Hexagonal Ca2Br3I from first principles

Ca2Br3I was derived from Mg2Br3I (P-6m2; itself a randomly generated crystal) by replacing Mg by Cd, then replacing Cd by Ca.

Method
Structure relaxed by LDA in the program Quantum ESPRESSO. Also run on that structure: PBE (GPAW). Relaxed separately: the machine-learned potential SevenNet-0.

Computing times, on virtual CPUs of a shared server
Method | k-points | One run
LDA (Quantum ESPRESSO) | 7×7×3 | 3.2 min on 1 CPU
PBE (GPAW) | 7×7×3 | not given
SevenNet-0 | n/a | under 1 s on 1 CPU
One run is the wall time to compute the 6-atom cell from scratch, at fixed geometry with those k-points, plus any analysis of its bands, orbitals and charges, which differs between methods.

Spin-orbit coupling is left out of the properties listed below, though the crystal holds I. The formation energy's elemental references include the Br2 molecule and the I2 molecule.

Structure
Hexagonal, P-6m2 (No. 187), with a = 4.869 Å, c = 11.277 Å
Ca 2i (2/3, 1/3, 0.2401)
Br 2h (1/3, 2/3, 0.2377), 1e (2/3, 1/3, 0)
I 1f (2/3, 1/3, 1/2)

Ca has 4 Br at 2.71 to 2.81 and 1 I at 2.93 Å.

Properties
Property | Method and value
Band gap (eV) | LDA gives 3.04, PBE gives 3.39
Formation energy (eV/atom) | LDA gives −2.055, SevenNet-0 gives −1.953
Volume per atom (Å³) | LDA gives 38.59, SevenNet-0 gives 42.78
Bulk modulus (GPa) | SevenNet-0 gives 22
Harmonic-mean electron mass (m_e) | LDA gives 0.399
Harmonic-mean hole mass (m_e) | LDA gives 2.13

In LDA the gap is direct; the valence edge is mainly I p. Local-orbital LDA in the program CP2K disagrees on the harmonic-mean electron mass, giving 1.142 m_e.

Stability
At 0 K, SevenNet-0 finds a vibration that is very soft or unstable.